Relaxed structures from a DFT study of SiH4 adsorbed on amorphous HfO2 with 6.7 F per nm²

They can include metastable forms and reference structures, such as a clean host or a free molecule. Learned potentials proposed many of the starting structures, and made any amorphous part.

A slab (F8H10Hf28O55Si), relaxed in r2SCAN+rVV10 with the first 49 atoms held:
102
Lattice="11.0452 0 0 -0.3012 10.8186 0 0 0 30" pbc="T T F"
H 3.936 6.808 5
O 4.146 7.473 5.655
H 0.503 1.544 6.021
H 2.618 3.776 6.006
O 1.034 0.885 6.479
O 1.971 3.436 6.627
H 6.892 8.544 6.691
O 1.544 9.102 6.869
O 9.528 8.735 7.066
Hf 3.057 7.979 7.209
H 4.377 10.627 7.22
O 2.018 6.307 7.3
O 4.565 9.685 7.311
O 6.901 8.257 7.61
Hf -0.088 9.996 7.559
O 10.165 4.413 7.75
Hf 2.333 1.742 7.914
O 4.261 1.958 7.916
Hf 1.026 4.792 7.981
H 6.879 6.044 7.958
O 9.872 0.572 8.287
O 6.962 5.309 8.578
O 7.571 2.533 8.751
Hf 8.725 8.243 8.782
O 1.72 0.124 8.932
Hf 5.617 9.168 9.042
O 1.548 3.061 9.13
Hf 8.717 4.309 9.109
O 3.958 7.954 9.117
Hf 5.618 2.347 9.356
O 9.403 6.454 9.389
O 10.53 9.066 9.431
O 5.564 0.263 9.567
Hf 8.797 1.012 9.78
O 7.66 9.826 9.836
O 0.983 5.385 9.872
O 5.046 4.194 9.951
O 6.887 7.56 9.973
O 9.74 2.813 10.215
Hf 6.206 5.764 10.69
O 1.466 8.172 10.661
Hf 0.733 10.249 10.7
Hf -0.152 6.857 10.828
Hf 0.517 3.438 10.92
O 7.726 4.499 10.956
O 4.279 2.079 11.061
O 6.846 1.814 11.203
Hf 3.387 7.977 11.179
O 5.192 9.052 11.168
O 9.945 0.183 11.265
O 0.976 1.493 11.349
O 4.183 6.146 11.362
O 10.294 5.044 11.607
O 2.766 10.188 11.581
Hf 5.166 0.323 11.65
Hf 4.039 3.959 11.817
O 9.402 8.119 11.823
Hf 7.387 8.71 11.752
O 2.054 4.097 12.186
O 6.862 6.838 12.389
O 6.7 10.459 12.543
Hf 7.391 3.183 12.606
O 5.779 4.402 12.659
O 0.406 9.889 12.731
O 0.402 6.851 12.933
Hf 10.731 1.06 12.99
O -0.04 3.142 13.226
O 2.972 8.084 13.235
O 8.797 1.777 13.323
O 4.429 0.13 13.54
O 3.799 2.731 13.543
Hf 10.303 5.126 13.592
Hf 2.221 10.105 13.75
O 8.317 4.728 13.754
Hf 10.12 8.608 13.774
O 7.863 8.654 13.934
O 1.533 1.172 14.021
O 6.414 1.924 13.998
Hf 1.918 3.293 14.123
Hf 7.781 0.26 14.216
Hf 7.491 6.593 14.243
O 3.314 5.159 14.381
Hf 1.909 6.849 14.404
O 9.512 10.514 14.353
O 9.486 6.811 14.622
O 0.851 5.014 14.84
F 5.479 7.11 14.77
Hf 4.63 1.595 14.92
O 0.95 8.603 14.867
F 3.339 0.007 15.637
F 6.308 0.138 15.681
F 5.211 3.505 15.804
Hf 4.638 5.486 15.78
H 10.605 2.316 15.859
F 2.863 2.626 15.868
F 6.78 5.542 15.911
F 3.177 7.049 16.05
H 8.494 1.268 16.305
Si 9.845 1.562 16.882
H 10.515 0.296 17.234
F 4.231 5.283 17.62
H 9.607 2.416 18.065

A slab (F8H10Hf28O55Si), relaxed in r2SCAN+rVV10 with the first 49 atoms held:
102
Lattice="11.0452 0 0 -0.3012 10.8186 0 0 0 30" pbc="T T F"
H 3.936 6.808 5
O 4.146 7.473 5.655
H 0.503 1.544 6.021
H 2.618 3.776 6.006
O 1.034 0.885 6.479
O 1.971 3.436 6.627
H 6.892 8.544 6.691
O 1.544 9.102 6.869
O 9.528 8.735 7.066
Hf 3.057 7.979 7.209
H 4.377 10.627 7.22
O 2.018 6.307 7.3
O 4.565 9.685 7.311
O 6.901 8.257 7.61
Hf -0.088 9.996 7.559
O 10.165 4.413 7.75
Hf 2.333 1.742 7.914
O 4.261 1.958 7.916
Hf 1.026 4.792 7.981
H 6.879 6.044 7.958
O 9.872 0.572 8.287
O 6.962 5.309 8.578
O 7.571 2.533 8.751
Hf 8.725 8.243 8.782
O 1.72 0.124 8.932
Hf 5.617 9.168 9.042
O 1.548 3.061 9.13
Hf 8.717 4.309 9.109
O 3.958 7.954 9.117
Hf 5.618 2.347 9.356
O 9.403 6.454 9.389
O 10.53 9.066 9.431
O 5.564 0.263 9.567
Hf 8.797 1.012 9.78
O 7.66 9.826 9.836
O 0.983 5.385 9.872
O 5.046 4.194 9.951
O 6.887 7.56 9.973
O 9.74 2.813 10.215
Hf 6.206 5.764 10.69
O 1.466 8.172 10.661
Hf 0.733 10.249 10.7
Hf -0.152 6.857 10.828
Hf 0.517 3.438 10.92
O 7.726 4.499 10.956
O 4.279 2.079 11.061
O 6.846 1.814 11.203
Hf 3.387 7.977 11.179
O 5.192 9.052 11.168
O 9.952 0.185 11.266
O 0.981 1.501 11.351
O 4.183 6.146 11.361
O 10.294 5.045 11.611
O 2.781 10.199 11.585
Hf 5.151 0.311 11.653
Hf 7.389 8.709 11.736
Hf 4.029 3.966 11.8
O 9.411 8.121 11.807
O 2.044 4.115 12.183
O 6.86 6.839 12.389
O 6.691 10.449 12.512
Hf 7.378 3.162 12.626
O 5.767 4.379 12.657
O 0.426 9.902 12.726
O 0.398 6.862 12.931
Hf 10.743 1.073 12.994
O -0.043 3.155 13.248
O 2.969 8.099 13.232
O 8.81 1.788 13.329
O 3.777 2.76 13.532
O 4.448 0.139 13.57
Hf 10.287 5.133 13.593
O 8.299 4.742 13.756
Hf 10.136 8.616 13.759
Hf 2.227 10.121 13.762
O 7.89 8.678 13.898
O 1.54 1.197 14.027
O 6.425 1.863 14.086
Hf 1.902 3.331 14.125
Hf 7.839 0.186 14.182
Hf 7.499 6.616 14.243
O 9.557 10.517 14.35
O 3.298 5.212 14.376
Hf 1.896 6.868 14.399
O 9.488 6.826 14.619
F 5.481 7.17 14.734
O 0.834 5.037 14.845
Hf 4.594 1.657 14.911
O 0.954 8.627 14.864
F 3.332 0.04 15.642
F 5.208 3.625 15.693
Hf 4.627 5.575 15.765
F 6.514 10.72 15.84
F 2.852 2.699 15.87
F 6.776 5.633 15.934
F 3.165 7.108 16.049
H 5.018 1.407 17.091
H 7.257 2.35 17.157
F 4.252 5.323 17.608
Si 6.138 1.86 17.985
H 6.514 0.675 18.779
H 5.572 2.94 18.817

A slab (F8H10Hf28O55Si), relaxed in r2SCAN+rVV10 with the first 49 atoms held:
102
Lattice="11.0452 0 0 -0.3012 10.8186 0 0 0 30" pbc="T T F"
H 3.936 6.808 5
O 4.146 7.473 5.655
H 0.503 1.544 6.021
H 2.618 3.776 6.006
O 1.034 0.885 6.479
O 1.971 3.436 6.627
H 6.892 8.544 6.691
O 1.544 9.102 6.869
O 9.528 8.735 7.066
Hf 3.057 7.979 7.209
H 4.377 10.627 7.22
O 2.018 6.307 7.3
O 4.565 9.685 7.311
O 6.901 8.257 7.61
Hf -0.088 9.996 7.559
O 10.165 4.413 7.75
Hf 2.333 1.742 7.914
O 4.261 1.958 7.916
Hf 1.026 4.792 7.981
H 6.879 6.044 7.958
O 9.872 0.572 8.287
O 6.962 5.309 8.578
O 7.571 2.533 8.751
Hf 8.725 8.243 8.782
O 1.72 0.124 8.932
Hf 5.617 9.168 9.042
O 1.548 3.061 9.13
Hf 8.717 4.309 9.109
O 3.958 7.954 9.117
Hf 5.618 2.347 9.356
O 9.403 6.454 9.389
O 10.53 9.066 9.431
O 5.564 0.263 9.567
Hf 8.797 1.012 9.78
O 7.66 9.826 9.836
O 0.983 5.385 9.872
O 5.046 4.194 9.951
O 6.887 7.56 9.973
O 9.74 2.813 10.215
Hf 6.206 5.764 10.69
O 1.466 8.172 10.661
Hf 0.733 10.249 10.7
Hf -0.152 6.857 10.828
Hf 0.517 3.438 10.92
O 7.726 4.499 10.956
O 4.279 2.079 11.061
O 6.846 1.814 11.203
Hf 3.387 7.977 11.179
O 5.192 9.052 11.168
O 9.942 0.185 11.268
O 0.974 1.493 11.35
O 4.18 6.145 11.36
O 10.298 5.042 11.611
O 2.766 10.189 11.582
Hf 5.166 0.323 11.651
Hf 4.037 3.959 11.815
O 9.401 8.117 11.824
Hf 7.387 8.711 11.751
O 2.052 4.095 12.187
O 6.851 6.843 12.388
O 6.704 10.462 12.54
Hf 7.388 3.184 12.604
O 5.776 4.401 12.658
O 0.408 9.888 12.731
O 0.401 6.849 12.936
Hf 10.733 1.058 12.995
O -0.04 3.141 13.24
O 2.975 8.083 13.235
O 8.803 1.788 13.339
O 4.435 0.123 13.543
O 3.8 2.728 13.541
Hf 10.302 5.125 13.598
O 8.309 4.744 13.728
Hf 10.12 8.606 13.775
Hf 2.223 10.104 13.751
O 7.86 8.653 13.931
O 1.539 1.17 14.019
O 6.412 1.922 13.992
Hf 1.919 3.294 14.125
Hf 7.784 0.259 14.213
Hf 7.489 6.597 14.24
O 9.508 10.509 14.346
O 3.317 5.157 14.379
Hf 1.91 6.849 14.405
O 9.485 6.811 14.627
O 0.855 5.016 14.845
F 5.479 7.11 14.777
Hf 4.631 1.596 14.918
O 0.954 8.603 14.866
F 3.344 0.008 15.638
F 6.337 0.145 15.693
F 5.219 3.501 15.803
Hf 4.64 5.482 15.779
F 2.869 2.628 15.868
F 6.784 5.537 15.906
H 10.84 2.002 16.035
H 9.178 3.782 16.071
F 3.178 7.043 16.053
H 8.493 1.482 16.269
Si 9.562 2.465 16.626
F 4.236 5.276 17.619
H 9.651 2.511 18.099
